Relaxed structures from a DFT study of the asymmetric 61.9° grain boundary (1 -5 5)/(-7 -1 1) (Σ17) in fcc Ag

They can include metastable forms and reference structures, such as a clean host or a free molecule. Learned potentials proposed many of the starting structures, and made any amorphous part.

A form of the boundary (Ag154), relaxed in r2SCAN:
154
Lattice="8.7081 0 -0.0078 1.4514 10.3647 -0.0032 -0.042 -5.2144 30.005" pbc="T T T"
Ag 4.354 0 0
Ag 7.258 -0.001 0.003
Ag 2.875 10.36 -0.004
Ag 1.45 4.058 0.567
Ag 4.351 4.057 0.568
Ag 7.254 4.057 0.57
Ag 1.447 8.143 1.161
Ag 4.35 8.143 1.158
Ag 7.252 8.146 1.16
Ag 2.896 1.812 1.719
Ag 5.799 1.812 1.724
Ag 8.699 1.815 1.722
Ag 2.895 5.9 2.291
Ag 5.797 5.901 2.293
Ag 8.699 5.901 2.291
Ag 1.44 -0.397 2.894
Ag 4.338 -0.397 2.91
Ag 7.248 -0.397 2.913
Ag 1.438 3.63 3.42
Ag 4.339 3.626 3.421
Ag 7.241 3.632 3.426
Ag 1.431 7.761 4.031
Ag 4.343 7.76 4.031
Ag 7.241 7.769 4.018
Ag 2.887 1.401 4.624
Ag 5.785 1.39 4.626
Ag 8.685 1.404 4.624
Ag 2.879 5.461 5.11
Ag 5.766 5.455 5.116
Ag 8.7 5.464 5.112
Ag 1.425 -0.781 5.826
Ag 4.329 -0.795 5.944
Ag 7.234 -0.792 5.953
Ag 1.428 3.282 6.297
Ag 4.306 3.277 6.3
Ag 7.242 3.276 6.293
Ag 7.227 7.215 6.741
Ag 1.477 7.257 6.82
Ag 4.267 7.258 6.817
Ag 2.819 1.163 7.526
Ag 5.771 1.22 7.482
Ag 8.729 1.174 7.53
Ag 5.766 4.966 8.046
Ag 2.867 5.013 8.063
Ag 8.686 4.962 8.054
Ag 1.415 -1.188 8.676
Ag 5.757 7.642 9.021
Ag 8.69 7.63 9.024
Ag 4.296 -0.054 9.434
Ag 7.246 -0.067 9.425
Ag 1.421 2.848 9.536
Ag 7.226 2.844 9.533
Ag 4.308 2.869 9.529
Ag 1.45 5.711 10.425
Ag 4.287 5.714 10.418
Ag 7.218 5.659 10.442
Ag 0.021 -1.781 11.135
Ag 2.811 -1.776 11.132
Ag 5.77 -1.769 11.205
Ag 2.825 1.083 11.487
Ag 5.771 1.112 11.544
Ag 8.72 1.075 11.482
Ag 2.867 3.833 12.011
Ag 8.68 3.822 12.007
Ag 5.759 3.853 12.029
Ag 2.872 6.694 12.744
Ag 5.755 6.706 12.728
Ag 8.683 6.696 12.721
Ag 1.419 -0.734 13.366
Ag 4.298 -0.722 13.357
Ag 7.24 -0.72 13.354
Ag 1.417 2.067 13.832
Ag 4.311 2.077 13.837
Ag 7.229 2.079 13.835
Ag 1.414 4.849 14.365
Ag 4.318 4.856 14.384
Ag 7.225 4.863 14.357
Ag 5.77 -2.604 14.98
Ag 4.32 7.749 15.024
Ag 10.125 7.755 14.991
Ag 2.865 0.282 15.647
Ag 5.772 0.289 15.62
Ag 8.676 0.296 15.639
Ag 2.861 3.066 16.169
Ag 5.779 3.068 16.167
Ag 8.674 3.077 16.172
Ag 5.793 5.867 16.647
Ag 8.671 5.879 16.638
Ag 2.85 5.865 16.65
Ag 1.407 -1.551 17.283
Ag 4.336 -1.561 17.276
Ag 7.219 -1.549 17.26
Ag 1.411 1.322 17.997
Ag 4.332 1.292 17.975
Ag 7.224 1.312 17.993
Ag 4.319 4.033 18.46
Ag 1.371 4.07 18.522
Ag 7.266 4.062 18.517
Ag 4.321 6.914 18.799
Ag 7.28 6.921 18.872
Ag 10.069 6.925 18.869
Ag 5.804 -0.569 19.586
Ag 8.641 -0.567 19.579
Ag 2.873 -0.514 19.562
Ag 2.865 2.301 20.471
Ag 5.782 2.276 20.474
Ag 8.67 2.296 20.468
Ag 2.844 5.211 20.579
Ag 5.795 5.199 20.57
Ag 1.401 -2.486 20.979
Ag 4.334 -2.497 20.983
Ag 8.676 6.333 21.328
Ag 7.223 0.131 21.941
Ag 1.405 0.183 21.95
Ag 4.325 0.179 21.958
Ag 4.32 3.924 22.522
Ag 1.362 3.971 22.474
Ag 7.271 3.982 22.478
Ag 5.824 -2.113 23.187
Ag 8.613 -2.112 23.184
Ag 2.864 -2.071 23.263
Ag 2.848 1.869 23.711
Ag 5.784 1.868 23.704
Ag 8.662 1.863 23.707
Ag 2.856 5.937 24.051
Ag 5.762 5.94 24.06
Ag 8.666 5.926 24.178
Ag 1.391 -0.319 24.892
Ag 4.325 -0.31 24.888
Ag 7.212 -0.316 24.894
Ag 1.406 3.741 25.38
Ag 7.203 3.743 25.38
Ag 4.306 3.755 25.378
Ag 2.849 -2.624 25.986
Ag 5.748 -2.615 25.973
Ag 8.659 -2.616 25.973
Ag 2.85 1.512 26.578
Ag 5.752 1.519 26.583
Ag 8.653 1.515 26.584
Ag 2.843 5.541 27.091
Ag 5.752 5.542 27.094
Ag 8.651 5.542 27.11
Ag 1.391 -0.756 27.713
Ag 4.294 -0.756 27.711
Ag 7.195 -0.755 27.713
Ag 1.392 3.329 28.282
Ag 4.292 3.333 28.28
Ag 7.195 3.333 28.285
Ag 2.839 -3.002 28.844
Ag 5.74 -2.998 28.846
Ag 8.644 -2.998 28.843
Ag 2.836 1.087 29.434
Ag 5.739 1.088 29.436
Ag 8.641 1.087 29.437
